Relaxed surfaces of AlAs (P63mc)

Miller indices refer to the conventional cell with roughly a = 4.0 Å, c = 6.6 Å. A slab's termination, or an adsorbate's site, needn't be the most stable one. Unless it was free, the lattice is the bulk crystal's, which may come from another functional.

A (10-10) slab (8 Al and 8 As atoms), relaxed in r2SCAN+rVV10:
16
Lattice="3.9968 0 0 0 6.5721 0 0 0 25.4579" pbc="T T F"
As 1.998 2.547 6.725
Al 1.998 0.334 7.497
Al 0 3.145 8.018
As 0 5.669 8.106
As 0 2.416 10.394
Al 0 6.525 10.451
Al 1.998 3.219 11.555
As 1.998 5.684 11.588
As 1.998 2.398 13.87
Al 1.998 6.505 13.903
Al 0 3.239 15.007
As 0 5.702 15.064
As 0 2.383 17.352
Al 0 6.431 17.44
Al 1.998 3.621 17.961
As 1.998 5.834 18.733

A (11-20) slab (14 Al and 14 As atoms), relaxed in r2SCAN+rVV10:
28
Lattice="6.5721 0 0 0 6.9227 0 0 0 25.9105" pbc="T T F"
As 5.761 2.189 6.762
As 2.475 4.733 6.762
Al 3.512 2.684 7.428
Al 0.226 4.239 7.428
Al 6.506 1.193 8.874
Al 3.22 5.73 8.874
As 2.414 1.139 8.95
As 5.7 5.783 8.95
As 5.705 2.3 10.94
As 2.419 4.623 10.94
Al 3.237 2.303 10.969
Al 6.523 4.62 10.969
As 2.408 1.144 12.955
Al 6.519 1.165 12.955
Al 3.233 5.758 12.955
As 5.694 5.779 12.955
Al 3.237 2.303 14.942
Al 6.523 4.62 14.942
As 5.705 2.3 14.971
As 2.419 4.623 14.971
As 2.414 1.139 16.96
Al 6.506 1.193 17.036
Al 3.22 5.73 17.036
As 5.7 5.783 16.96
Al 3.512 2.684 18.483
Al 0.226 4.239 18.483
As 5.761 2.189 19.149
As 2.475 4.733 19.149

A (21-30) slab (16 Al and 16 As atoms), relaxed in r2SCAN+rVV10:
32
Lattice="6.5721 0 0 0 10.5747 0 0 0 23.514" pbc="T T F"
As 2.47 8.404 6.758
As 5.742 5.905 7.248
Al 0.239 8.024 7.517
Al 3.493 6.522 7.81
As 2.509 1.587 8.005
Al 3.131 9.874 8.62
As 5.649 9.817 8.694
Al 0.29 1.334 8.753
Al 6.494 5.317 9.504
As 2.402 5.248 9.568
Al 3.197 2.926 9.92
As 5.677 3.035 9.991
As 2.389 9.056 10.855
Al 6.484 9.053 10.924
Al 3.214 6.776 11.323
As 5.687 6.769 11.341
As 2.401 2.295 12.173
Al 6.5 2.288 12.191
Al 3.198 0.011 12.59
As 5.675 0.008 12.659
As 2.391 6.029 13.523
Al 6.483 6.138 13.594
As 5.688 3.816 13.946
Al 3.208 3.747 14.01
Al 3.576 7.73 14.761
As 2.363 9.822 14.82
Al 6.417 9.765 14.894
As 5.795 7.477 15.509
Al 0.207 2.542 15.704
Al 3.525 1.04 15.997
As 2.456 3.159 16.266
As 5.756 0.66 16.756

A (10-13) slab (28 Al and 28 As atoms), relaxed in r2SCAN+rVV10 with the first 24 atoms held:
56
Lattice="7.9937 0 0 1.9984 12.2891 0 0 0 25.563" pbc="T T F"
Al 1.998 6.246 10.662
Al 5.995 6.246 10.662
As 3.997 10.487 10.89
As 7.994 10.487 10.89
Al 1.998 11.903 10.971
Al 5.995 11.903 10.971
As 1.998 3.855 11.199
As 5.995 3.855 11.199
Al 3.997 3.322 12.513
Al 7.994 3.322 12.513
As 1.998 7.562 12.741
As 5.995 7.562 12.741
Al 3.997 8.979 12.822
Al 7.994 8.979 12.822
As 3.997 0.93 13.05
As 7.994 0.93 13.05
Al 1.998 0.397 14.364
Al 5.995 0.397 14.364
As 3.997 4.637 14.592
As 7.994 4.637 14.592
Al 1.998 6.054 14.673
Al 5.995 6.054 14.673
As 3.997 10.294 14.901
As 7.994 10.294 14.901
As 2.005 3.945 6.978
As 5.989 3.927 6.999
As 2.043 9.487 7.274
As 5.951 9.487 7.274
Al 6.714 11.698 7.532
Al 9.273 11.698 7.532
Al 7.991 5.047 7.735
Al 4 5.065 7.755
Al 7.994 9.2 8.649
Al 3.997 9.273 8.7
Al 1.999 2.594 9.022
As 3.979 1.159 9.055
As 8.011 1.16 9.054
Al 5.995 2.579 9.061
As 3.997 6.847 9.387
As 7.994 6.822 9.383
Al 2 9.791 16.311
Al 5.994 9.923 16.277
As 5.996 1.677 16.398
As 1.997 1.839 16.487
Al 4.089 3.161 16.598
Al 7.901 3.162 16.595
As 5.994 7.508 16.681
As 1.998 7.278 16.859
Al 4.13 6.279 17.541
Al 7.86 6.278 17.537
Al 8.001 12.02 17.808
Al 3.991 12.1 17.805
As 2.018 10.9 18.502
As 5.978 10.93 18.51
As 4.727 4.299 18.739
As 7.264 4.299 18.737
